Relaxed structures: amorphous Fe69Si17B14

A learned potential made each cell by melting and quenching, and DFT then relaxed it at 0 K.

A cell of the glass, with its volume free (14 B, 69 Fe and 17 Si atoms), relaxed in r2SCAN:
100
Lattice="10.2936 0 0 0 10.2936 0 0 0 10.2936" pbc="T T T"
Fe 0.516 1.202 0.005
Si 0.606 3.608 0.424
B 1.549 9.394 0.42
Fe 3.056 0.579 0.52
Fe 2.945 4.584 0.509
B 0.47 7.987 0.526
Fe 6.038 8.203 0.488
Fe 0.55 5.929 0.641
Si 7.924 9.98 0.631
Fe 8.422 3.073 0.738
Fe 8.632 7.557 0.729
Si 4.238 2.479 1.017
Fe 5.969 4.182 0.981
Fe 2.377 7.373 1.125
Fe 5.503 0.137 1.274
Fe 4.683 6.27 1.559
Fe 9.98 9.737 1.64
B 1.471 0.601 1.782
Fe 8.567 5.327 1.83
B 6.917 6.683 1.8
Fe 2.03 2.63 1.867
Si 9.941 1.941 2.161
Fe 6.065 2.165 2.545
Fe 0.22 7.277 2.594
Fe 7.082 8.876 2.561
Fe 4.374 8.656 2.653
Fe 0.22 4.22 2.83
Fe 1.867 9.161 2.79
Fe 3.491 1.016 2.874
Fe 8.129 0.685 3.001
Fe 4.211 3.789 3.028
Fe 2.264 5.346 2.952
B 2.83 7.298 2.978
Fe 8.096 3.25 3.196
B 5.983 7.205 3.201
Fe 6.449 5.076 3.264
Fe 8.139 7.07 3.632
Si 9.533 9.118 3.744
Si 5.615 0.139 3.767
Fe 0.909 0.912 3.782
Fe 4.29 6.29 3.929
B 0.625 6.04 4.022
B 6.159 3.22 4.235
Si 2.163 2.887 4.338
Si 9.036 5.125 4.555
Fe 9.851 2.773 4.825
B 3.175 4.784 4.797
Fe 2.198 7.605 4.891
B 1.049 9.442 4.949
Fe 7.132 1.558 5.047
Fe 4.409 1.957 4.973
Fe 7.466 9.197 4.984
Fe 3.141 10 4.989
Si 4.727 8.234 5.114
Fe 6.333 6.384 5.335
Fe 5.011 4.301 5.38
Fe 10.028 7.375 5.377
Fe 1.253 4.9 5.457
Fe 9.518 0.278 5.602
Fe 7.361 4.101 5.859
B 8.031 7.332 5.861
Fe 5.273 0.001 6.174
Fe 1.588 1.07 6.168
Fe 3.825 6.281 6.343
Fe 3.119 3.575 6.679
Fe 8.607 2.267 6.88
Si 0.709 3.126 6.932
Fe 6.265 8.222 6.901
Fe 9.42 4.869 7.017
Si 1.441 6.618 7.031
Fe 1.011 8.974 6.975
Si 7.324 0.227 7.077
Si 3.648 1.302 7.246
Fe 5.908 2.377 7.193
Fe 8.871 8.727 7.155
Fe 3.587 8.833 7.299
Si 5.589 4.973 7.529
Fe 7.638 6.31 7.679
Si 0 0.784 7.901
Fe 3.238 5.291 8.415
Fe 7.344 3.759 8.628
Fe 9.91 7.104 8.634
Fe 0.984 4.856 8.67
Fe 5.068 7.041 8.665
B 5.329 8.994 8.654
Fe 2.108 10.248 8.737
Fe 2.155 2.571 8.898
Fe 9.689 2.941 8.889
Fe 7.432 8.711 8.983
Fe 4.824 0.62 9.11
Fe 8.192 1.016 9.059
Fe 4.589 3.233 9.1
Fe 1.917 7.621 9.095
Fe 9.968 9.335 9.452
Si 8.996 5.144 9.587
B 4.841 5.264 9.849
Fe 6.841 6.051 10
B 3.587 6.548 10.027
Fe 3.815 8.743 10.096
Si 6.437 2.039 10.237

A cell of the glass, with its volume free (14 B, 69 Fe and 17 Si atoms), relaxed in r2SCAN:
100
Lattice="10.2856 0 0 0 10.2856 0 0 0 10.2856" pbc="T T T"
Si 8.079 7.7 0.032
Fe 1.346 2.648 0.249
Fe 1.252 5.206 0.166
Fe 3.482 1.269 0.616
B 4.448 3.011 0.623
Fe 3.515 9.145 0.634
B 7.897 2.241 0.717
Fe 9.597 1.094 0.751
Fe 7.654 10.098 0.841
Fe 9.26 3.716 0.878
Fe 9.947 8.952 0.884
Fe 1.716 7.645 0.989
Fe 6.016 8.197 1.169
Fe 6.031 1.984 1.27
Si 3.481 5.939 1.253
Fe 9.788 6.491 1.336
Fe 5.382 4.431 1.644
Fe 7.455 5.68 1.552
B 7.342 3.595 1.773
Fe 2.75 3.789 1.817
B 5.412 6.416 1.942
Fe 1.405 10.113 2.247
B 2.339 1.803 2.346
Fe 5.236 10.153 2.263
Si 0.518 4.611 2.443
B 3.336 0.33 2.504
Fe 0.416 2.247 2.516
Fe 8.07 8.205 2.467
Fe 8.151 1.845 2.716
Fe 3.939 7.771 2.698
B 7.229 10.153 2.845
Si 9.435 10.19 2.93
Fe 4.291 2.264 2.952
Fe 2.035 6.233 3.107
B 6.287 1.366 3.227
Fe 0.226 7.964 3.206
Si 8.752 6.23 3.484
Fe 4.092 5.04 3.642
Fe 6.283 3.518 3.741
Fe 8.82 3.934 3.658
Fe 6.394 6.13 3.741
Fe 6.158 8.706 3.998
Fe 1.801 3.493 4.113
Si 3.934 9.525 4.249
Fe 2.376 1.008 4.307
Fe 9.942 1.681 4.666
Fe 7.841 0.093 4.792
Fe 0.259 5.829 4.84
Si 1.911 7.793 4.861
Fe 5.372 1.08 4.971
Fe 8.607 7.954 5.004
Fe 4.208 7.243 5.084
Fe 0.357 9.707 5.057
Si 4.016 3.123 5.156
Si 7.706 2.489 5.336
Fe 7.864 5.074 5.775
Fe 2.508 5.311 5.827
Si 6.558 7.214 5.833
Si 10.208 3.711 5.876
Fe 5.192 5.181 6.022
B 9.27 6.563 6.227
Fe 2.671 9.751 6.227
Fe 1.67 2.106 6.26
Fe 5.233 9.184 6.336
Fe 0.445 7.858 6.797
Si 8.2 9.277 6.829
Fe 8.986 1.231 6.862
Si 4.171 1.272 6.909
Fe 6.18 3.167 7.076
Si 3.139 7.652 7.148
Fe 6.543 0.738 7.185
Si 0.715 0.07 7.387
Fe 3.626 3.607 7.445
Fe 10.026 5.331 7.544
B 3.846 5.678 7.784
Fe 5.358 7.149 7.756
Fe 8.074 7.094 7.815
Fe 8.504 3.491 7.905
B 6.945 5.163 7.979
Fe 1.361 3.611 8.122
Fe 1.841 5.993 8.237
B 5.284 4.811 8.259
Fe 2.492 1.369 8.521
Fe 4.085 9.637 8.488
Fe 10.121 1.837 8.845
Fe 1.739 8.714 8.765
Fe 6.78 9.002 8.799
Fe 9.218 9.593 8.934
Fe 4.892 2.172 9.018
Fe 7.548 1.479 9.179
B 10.091 3.987 9.33
Fe 10.229 7.214 9.283
Fe 3.467 7.073 9.479
Fe 8.527 5.415 9.569
B 5.099 8.211 9.609
Fe 3.707 4.463 9.697
Fe 6.663 3.798 9.813
Fe 6.017 6.247 9.891
Si 5.516 0.131 10.167
Si 1.291 0.154 10.174

A cell of the glass, with its volume free (14 B, 69 Fe and 17 Si atoms), relaxed in r2SCAN:
100
Lattice="10.3071 0 0 0 10.3071 0 0 0 10.3071" pbc="T T T"
B 2.916 6.141 0.054
Fe 9.274 8.395 0.073
Si 1.987 2.826 0.245
Fe 5.294 7.989 0.333
B 8.638 2.69 0.352
Fe 6.292 2.754 0.425
Fe 1.014 6.885 0.815
Fe 4.957 5.576 0.999
Fe 8.016 0.825 1.057
Fe 10.138 4.148 1.07
Fe 3.917 9.668 1.134
Fe 7.619 4.757 1.151
Fe 1.35 9.296 1.339
Fe 0.057 1.6 1.424
Fe 2.363 4.856 1.409
Fe 7.213 8.956 1.572
Si 2.503 1.01 1.692
Fe 4.18 3.058 1.669
Si 5.673 0.642 1.833
Fe 9.09 6.908 1.963
Fe 3.146 7.143 2.066
Si 9.542 9.398 2.191
Si 6.71 6.774 2.259
Si 8.47 2.949 2.492
Fe 1.868 2.98 2.744
B 3.912 5.011 2.729
Si 0.521 5.477 2.819
Fe 6.267 2.41 3.136
Fe 5.203 8.614 3.067
Fe 5.926 4.709 3.191
Si 2.875 9.207 3.222
B 4.682 6.462 3.298
Fe 0.969 0.413 3.446
Fe 8.706 0.794 3.462
Fe 0.876 7.871 3.462
Fe 8.357 5.264 3.609
Fe 3.94 0.938 3.753
Fe 8.058 8.265 3.83
Fe 3.977 3.309 3.962
Fe 10.247 3.256 4.072
Fe 2.406 5.237 4.124
Fe 6.392 0.229 4.285
Fe 6.142 6.985 4.647
Fe 3.19 7.424 4.748
Si 2.044 2.109 4.96
Fe 7.767 2.473 4.994
Fe 0.354 6.085 5.089
B 8.202 0.191 5.364
Fe 10.17 1.187 5.387
Si 6.508 4.841 5.444
Fe 9.853 8.95 5.377
Fe 2.313 9.904 5.425
B 4.75 0.751 5.629
Fe 4.856 9.113 5.608
Si 9.021 4.398 5.741
Fe 5.34 2.659 5.755
Fe 8.459 6.733 5.814
B 1.461 7.937 5.873
Si 3.208 3.982 5.971
Fe 7.217 8.806 6.25
Si 4.728 6.861 6.504
Fe 1.007 3.66 6.679
Fe 2.314 6.1 6.731
Fe 6.607 0.81 6.835
B 0.056 7.341 6.775
Fe 9.138 2.572 7.124
Fe 8.994 0.139 7.269
Fe 7.102 3.618 7.335
B 2.413 0.279 7.407
Fe 4.839 4.566 7.377
Fe 3.19 8.548 7.449
Fe 4.335 0.442 7.638
Si 0.743 1.34 7.587
Fe 9.786 5.476 7.609
Fe 6.851 6.23 7.562
Fe 0.787 9.243 7.593
B 2.864 4.581 7.96
Fe 8.715 8.021 8.073
Fe 2.744 2.482 8.174
Fe 5.734 8.458 8.175
Si 5.376 2.408 8.401
B 7.464 9.806 8.37
Fe 1.101 7.066 8.612
Fe 4.095 6.395 8.731
Fe 7.739 1.635 8.982
Fe 8.399 4.154 9.221
Fe 0.036 2.681 9.305
Fe 1.299 4.787 9.288
B 4.172 9.58 9.342
Si 6.115 4.8 9.36
Fe 2.111 0.268 9.485
Fe 9.859 0.265 9.64
Fe 3.865 4.072 9.728
B 0.886 8.815 9.71
B 7.293 8.762 9.74
Fe 6.037 0.126 9.806
Si 9.493 6.065 9.921
Fe 2.83 8.137 9.926
Fe 4.102 1.466 10.14
Fe 7.249 6.75 10.057

A cell of the glass, with its volume free (14 B, 69 Fe and 17 Si atoms), relaxed in r2SCAN:
100
Lattice="10.2784 0 0 0 10.2784 0 0 0 10.2784" pbc="T T T"
B 4.563 2.949 0.015
Si 8.916 9.43 0.075
Si 9.189 2.126 0.153
Fe 6.52 8.433 0.197
Fe 2.265 9.341 0.166
Fe 1.131 2.667 0.421
Fe 9.235 6.887 0.406
B 4.213 7.994 0.401
Fe 3.156 1.389 0.493
Fe 3.375 5.944 0.54
Fe 5.462 4.596 0.723
B 5.476 6.748 0.93
Si 1.351 7.155 0.852
Fe 5.745 1.869 1.336
Fe 7.577 3.476 1.398
Fe 1.191 4.739 1.432
B 6.653 10.084 1.383
B 0.464 0.979 1.542
Fe 4.552 9.834 1.472
Fe 0.299 9.114 1.669
Fe 3.591 3.497 1.912
Si 9.22 4.931 1.925
Fe 8.355 0.792 2.023
Fe 7.172 6.13 2.092
Fe 3.197 8.043 2.216
Fe 8.185 8.687 2.225
B 3.958 1.247 2.49
Si 2.25 10.21 2.509
Fe 9.653 2.65 2.554
Fe 4.673 5.911 2.623
Fe 10.102 6.824 2.742
Fe 5.852 8.219 2.837
Fe 1.774 2.185 2.899
Si 5.868 3.969 2.982
Fe 2.291 6.01 3.022
B 7.387 2.371 3.14
Fe 6.246 0.535 3.32
Fe 0.01 0.341 3.641
B 2.429 3.983 3.631
Fe 0.399 4.353 3.824
B 9.748 8.569 3.759
Fe 8.133 4.294 3.969
Fe 1.614 8.384 4.008
Si 7.976 7.294 4.097
Fe 4.125 9.782 4.126
Fe 4 2.192 4.248
Si 3.989 7.236 4.366
B 0.301 2.27 4.531
Fe 6.138 5.992 4.584
Fe 4.09 4.627 4.682
Fe 8.079 9.658 4.687
Fe 8.509 1.782 4.833
Fe 6.2 2.797 4.907
Fe 2.039 0.518 5.106
Fe 10.139 6.604 5.082
Si 1.931 5.536 5.298
Fe 5.933 8.45 5.378
Fe 1.977 3.029 5.49
Si 6.117 0.523 5.652
Si 0.216 9.13 5.816
Si 8.215 5.593 5.914
Fe 2.918 8.464 6.005
B 7.861 3.328 6.086
Fe 9.928 3.828 6.09
Si 5.917 4.538 6.397
Fe 8.497 7.972 6.441
Fe 0.196 1.284 6.471
Si 4.134 2.846 6.625
Fe 4.06 6.137 6.689
Fe 4.025 0.278 6.829
Fe 1.223 7.082 6.968
Fe 6.376 2.247 7.242
Fe 6.609 6.588 7.294
Fe 2.269 4.575 7.358
Si 4.764 8.245 7.368
Fe 1.723 9.672 7.652
Fe 2.233 1.965 7.773
Fe 9.154 9.89 7.804
Fe 8.643 2.083 7.9
Fe 7.811 4.353 7.884
Fe 9.519 6.012 7.91
Fe 6.578 9.723 7.947
Fe 0.417 3.307 8.434
Fe 5.031 4.329 8.523
B 3.386 5.607 8.718
Si 8.036 7.798 8.746
Fe 4.736 1.605 8.847
Fe 2.731 7.547 8.782
B 2.862 0.449 8.931
Fe 0.257 8.204 9.049
Fe 5.063 6.773 9.168
Fe 4.332 9.414 9.239
Fe 1.192 5.656 9.298
Fe 0.58 0.633 9.418
Si 6.801 3.091 9.531
Fe 2.892 3.791 9.641
Fe 7.484 0.81 9.701
Fe 7.16 5.768 9.806
Fe 9.244 4.422 9.931
B 5.697 0.159 10.17
